Relaxed point defects in Ag2ZnIn2S5 (Cm)

Each is one defect in a periodic cell, named by the atoms that it adds and removes. Nearby atoms may have rearranged, and its site needn't be the most stable one. Unless it was free, the lattice is the bulk crystal's, which may come from another functional.

In in place of one S atom (Ag10In11S24Zn5, charge +2, atomic moments summing to 0.7 μB), relaxed in r2SCAN:
50
Lattice="1.6132 -7.9686 -5.6218 -10.4861 -1.9921 0.0204 3.2264 3.9843 -11.2435" pbc="T T T"
S 4.361 -2.109 -15.327
Zn 2.212 -1.872 -14.592
S -2.196 -3.955 -14.276
In -4.542 -3.974 -13.441
S 1.753 0.059 -13.39
S 1.715 -3.806 -13.313
In -0.627 -4.063 -12.432
In -0.475 0 -12.354
S -4.809 -2.012 -11.962
S -4.895 -5.932 -11.945
Ag 3.25 0.06 -11.398
Ag 3.16 -3.874 -11.223
Ag 3.119 3.862 -11.218
S -0.72 -6.044 -10.942
S -0.805 -2.048 -10.888
S -0.789 2.056 -10.889
Ag -3.093 -6.001 -10.184
Ag -3.241 2.02 -10.139
Ag -3.227 -1.94 -9.995
S -7.699 -7.85 -9.676
S -7.694 -3.825 -9.594
S -7.694 -0.153 -9.536
Zn 0.746 -2.742 -9.342
Zn 0.763 2.787 -9.343
Zn 0.612 -6.105 -8.973
S -3.81 -7.948 -8.656
S -3.695 -4.037 -8.64
S -3.656 0.07 -8.576
In 1.437 0.005 -7.889
In -6.138 -7.986 -7.766
In -5.989 -4.087 -7.761
S 0.161 -4.155 -7.705
In -5.937 0.096 -7.718
In -2.172 -7.935 -6.861
In -1.72 -0.037 -6.925
In -2.14 -3.976 -6.742
S -6.406 -2.007 -6.411
S -6.467 -6 -6.32
Ag 1.598 -4.133 -5.601
S -2.413 -5.988 -5.286
S -2.377 -1.972 -5.309
Ag -8.582 -1.99 -5.082
Ag -4.74 -1.984 -4.455
Ag -4.797 -5.887 -4.429
S -9.287 -4.11 -4.073
Zn -0.992 -1.985 -3.396
S -5.352 -3.934 -2.917
In -7.732 -4.015 -2.164
S -1.47 -0.062 -2.124
S -8.157 -2.022 -0.754

In in place of one S atom (Ag10In11S24Zn5, charge -2, atomic moments summing to 0.6 μB), loosely relaxed in r2SCAN:
50
Lattice="1.6132 -7.9686 -5.6218 -10.4861 -1.9921 0.0204 3.2264 3.9843 -11.2435" pbc="T T T"
S 4.408 -2.061 -15.392
Zn 2.225 -2.053 -14.637
S -2.062 -4.144 -14.164
In -4.497 -4.194 -13.544
S 1.882 -0.002 -13.387
S 1.825 -3.991 -13.334
In -0.362 0.061 -12.393
In -0.421 -3.905 -12.316
S -4.831 -6.139 -12.06
S -4.869 -2.181 -12.122
Ag 3.22 3.89 -11.287
Ag -7.233 -5.973 -11.185
Ag 3.198 0.06 -11.215
S -0.652 -1.892 -10.901
S -0.608 2.05 -10.906
S -0.746 -5.728 -10.669
Ag -3.205 -6.092 -10.159
Ag -3.991 -3.229 -10.115
Ag -3.003 1.973 -10.144
S -7.638 0.002 -9.653
S -7.649 -7.935 -9.594
S -7.561 -3.979 -9.638
In -3.271 -0.634 -9.25
Zn 0.77 -1.852 -8.911
Zn 0.738 1.95 -8.856
Zn 0.694 -5.807 -8.799
S -3.844 -4.629 -8.103
In -5.803 -0.161 -7.948
In -6.044 -7.98 -7.751
S 0.132 -3.79 -7.712
S 0.19 0.062 -7.666
In -6.219 -4.1 -7.586
In -2.197 -2.79 -7.552
In -2.055 -7.782 -6.68
In -2.37 0.265 -6.674
S -6.44 -2.028 -6.297
S -6.606 -6.126 -6.187
Ag 1.586 0.052 -5.579
Ag 1.375 -3.922 -5.53
S -2.341 -5.855 -5.25
S -2.308 -1.865 -5.141
Ag -4.686 -6.17 -4.505
Ag -4.695 -2.147 -4.482
S -9.192 -3.93 -3.958
Zn -0.904 -1.954 -3.298
S -5.264 -4.123 -2.944
S -5.297 -0.154 -2.916
In -7.593 -4.028 -2.114
S -1.42 0.085 -2.13
S -8.014 -2.035 -0.698

In in place of one Ag atom (Ag9In11S25Zn5, charge +2), relaxed in r2SCAN:
50
Lattice="1.6132 -7.9686 -5.6218 -10.4861 -1.9921 0.0204 3.2264 3.9843 -11.2435" pbc="T T T"
In -5.605 -5.97 -16.772
S -6.001 -3.967 -15.35
Zn 2.252 -2.021 -14.571
S -2.046 -3.968 -14.216
In -4.377 -4.018 -13.388
S 1.826 -3.99 -13.381
S 1.804 -0.023 -13.402
In -0.466 -0.037 -12.387
In -0.437 -4.004 -12.349
S -4.848 -5.994 -12.004
S -4.834 -2.025 -12.008
Ag 3.209 -0.073 -11.296
Ag 3.195 -3.993 -11.224
S -0.734 -2.006 -10.881
S -0.757 1.971 -10.892
S -0.74 -5.998 -10.85
Ag -3.179 -5.976 -10.105
Ag -3.154 -2.03 -10.123
Ag -3.164 1.99 -10.062
S -7.644 -8.003 -9.7
S -7.639 -3.983 -9.703
S -7.616 -0.005 -9.739
Zn 0.702 -1.983 -8.954
Zn 0.635 2.013 -8.955
Zn 0.712 -5.905 -8.946
S -3.709 -8.002 -8.603
S -3.704 -3.994 -8.595
S -3.664 -0.029 -8.608
In -6.08 -7.882 -7.847
In -6.072 -3.982 -7.829
S 0.175 -3.96 -7.759
In -5.99 -0.005 -7.773
S 0.215 0.024 -7.795
In -2.088 -3.958 -6.759
In -2.033 0.012 -6.76
In -2.166 -7.965 -6.72
S -6.417 -5.959 -6.355
S -6.467 -1.986 -6.407
Ag 1.626 -3.896 -5.695
Ag 1.589 0.001 -5.663
S -2.36 -5.959 -5.256
S -2.34 -1.964 -5.242
Ag -4.777 -1.993 -4.559
Ag -4.779 -5.921 -4.449
S -9.256 -3.977 -4.087
Zn -0.904 -2.056 -3.344
S -5.332 -3.923 -2.966
In -7.688 -4.067 -2.234
S -1.402 0 -2.03
S -8.083 -1.996 -0.747

In in place of one Zn atom (Ag10In11S25Zn4, charge +1), loosely relaxed in r2SCAN:
50
Lattice="1.6132 -7.9686 -5.6218 -10.4861 -1.9921 0.0204 3.2264 3.9843 -11.2435" pbc="T T T"
S -6.031 -3.988 -15.33
Zn 2.318 -1.948 -14.597
S -2.093 -3.974 -14.219
In -4.476 -3.986 -13.448
S 1.801 0.007 -13.385
S 1.781 -3.902 -13.32
In -0.47 -0.047 -12.437
In -0.536 -3.99 -12.346
S -4.825 -5.977 -12.009
S -4.8 -2.003 -12.001
Ag -7.24 -2.03 -11.285
Ag -7.239 -5.944 -11.193
S -0.804 1.99 -10.955
S -0.735 -5.981 -10.863
S -0.741 -1.983 -10.871
Ag -3.169 -5.949 -10.113
Ag -3.163 -2.01 -10.1
Ag -3.219 2 -10.086
S -7.499 0.017 -9.76
S -7.648 -7.952 -9.707
S -7.636 -3.949 -9.692
Zn 0.713 -2.069 -8.967
Zn 0.709 -5.986 -8.927
In 0.724 1.985 -8.949
S -3.715 -7.958 -8.629
S -3.708 -3.982 -8.585
S -3.665 -0.006 -8.589
In -6.082 -7.968 -7.828
In -6.078 -3.999 -7.805
S 0.183 -4.002 -7.761
In -6.012 -0.008 -7.769
S 0.187 -0.091 -7.695
In -2.081 -7.926 -6.818
In -2.079 -3.988 -6.758
In -2.114 -0.019 -6.703
S -6.442 -5.989 -6.381
S -6.443 -1.997 -6.38
Ag -8.851 -9.877 -5.675
Ag 1.607 -3.982 -5.649
Ag -8.852 -1.986 -5.55
S -2.351 -5.987 -5.262
S -2.358 -2.015 -5.235
Ag -4.776 -5.976 -4.507
Ag -4.789 -1.994 -4.487
S -9.259 -4.006 -4.082
Zn -0.908 -1.993 -3.317
S -5.329 -3.996 -3.002
In -7.699 -4.002 -2.204
S -1.424 -0.006 -2.15
S -8.032 -1.999 -0.779

One Ag vacancy (Ag19In20S50Zn10, charge -1), relaxed in r2SCAN:
99
Lattice="-7.2597 1.9921 -11.2231 3.2264 -7.9686 -11.2435 -12.0993 -5.9764 5.6422" pbc="T T T"
S -7.086 -5.979 -18.987
S -3.225 -5.982 -17.607
Ag -5.667 -5.974 -16.857
S -9.631 -7.982 -16.466
Ag -1.543 -5.979 -15.728
Ag -12.066 -8.095 -15.62
S -6.039 -7.969 -15.312
S -6.038 -3.983 -15.31
Zn -8.188 -7.989 -14.528
Zn -8.187 -3.992 -14.538
S -12.575 -10.142 -14.25
S -2.094 -7.968 -14.195
S -12.585 -6.007 -14.192
In -14.899 -9.985 -13.429
S -8.696 -9.974 -13.35
In -4.48 -7.971 -13.426
S -8.698 -5.983 -13.359
In -4.479 -3.966 -13.419
S -8.692 -1.991 -13.366
In -11.002 -9.986 -12.408
In -0.448 -7.967 -12.371
In -10.962 -5.993 -12.352
S -4.821 -9.967 -11.989
S -15.303 -7.992 -11.982
S -4.819 -5.974 -11.987
S -4.814 -1.988 -11.977
Ag -7.275 -9.973 -11.227
Ag -7.27 -5.98 -11.231
Ag -7.265 -1.975 -11.231
S -11.227 -7.993 -10.87
S -0.737 -5.973 -10.87
S -11.228 -3.992 -10.857
S -11.21 -11.958 -10.85
Ag -3.165 -9.955 -10.086
Ag -13.651 -7.98 -10.077
Ag -3.165 -5.959 -10.078
Ag -13.656 -3.99 -10.051
Ag -3.195 -1.864 -10.025
S -7.621 -11.956 -9.661
S -7.654 -7.973 -9.688
S -7.647 -3.982 -9.695
S -7.64 0.015 -9.688
Zn -9.774 -11.96 -8.908
Zn -9.805 -7.972 -8.915
Zn 0.715 -5.974 -8.931
Zn -9.792 -3.993 -8.902
Zn -9.78 -0.014 -8.906
S -14.198 -9.973 -8.555
S -3.716 -7.958 -8.575
S -14.201 -5.999 -8.555
S -3.711 -3.952 -8.588
In -6.099 -7.995 -7.796
In -6.09 -3.98 -7.804
S 0.183 -3.981 -7.756
In -6.029 0.013 -7.828
In -6.088 -12.026 -7.742
S -10.306 -9.965 -7.732
S -10.33 -5.981 -7.738
In -16.577 -5.914 -7.725
S -10.326 -2.001 -7.735
In -2.08 -3.976 -6.752
In -12.567 -9.942 -6.722
In -2.081 -7.996 -6.743
In -12.593 -5.93 -6.697
In -12.589 -2.047 -6.695
S -6.421 -9.974 -6.354
S -6.434 -5.982 -6.372
S -6.431 -1.981 -6.378
S -16.768 -3.991 -6.215
Ag -8.871 -9.975 -5.608
Ag -8.889 -5.971 -5.623
Ag -19.239 -3.984 -5.614
Ag -8.882 -1.987 -5.622
S -2.358 -5.982 -5.262
S -2.346 -1.978 -5.264
S -12.86 -7.963 -5.224
S -12.947 -3.989 -5.202
Ag -4.783 -5.993 -4.463
Ag -4.774 -1.988 -4.477
S -9.246 -11.971 -4.069
S -9.26 -7.969 -4.079
S -9.273 -3.981 -4.08
Zn -11.408 -7.957 -3.295
Zn -11.447 -3.989 -3.341
Zn -0.901 -1.985 -3.319
S -15.802 -5.802 -3.001
S -5.328 -3.987 -2.959
In -7.708 -7.986 -2.185
In -7.719 -3.995 -2.191
S -11.919 -5.973 -2.11
S -1.407 -0.004 -2.115
In -14.222 -5.962 -1.164
In -3.69 -3.988 -1.129
S -8.042 -5.987 -0.747
Ag -10.489 -9.95 0.015
Ag -10.498 -5.969 0.016
S -3.964 -1.994 0.371
S -10.848 -7.966 1.571
S -6.938 -3.973 2.669
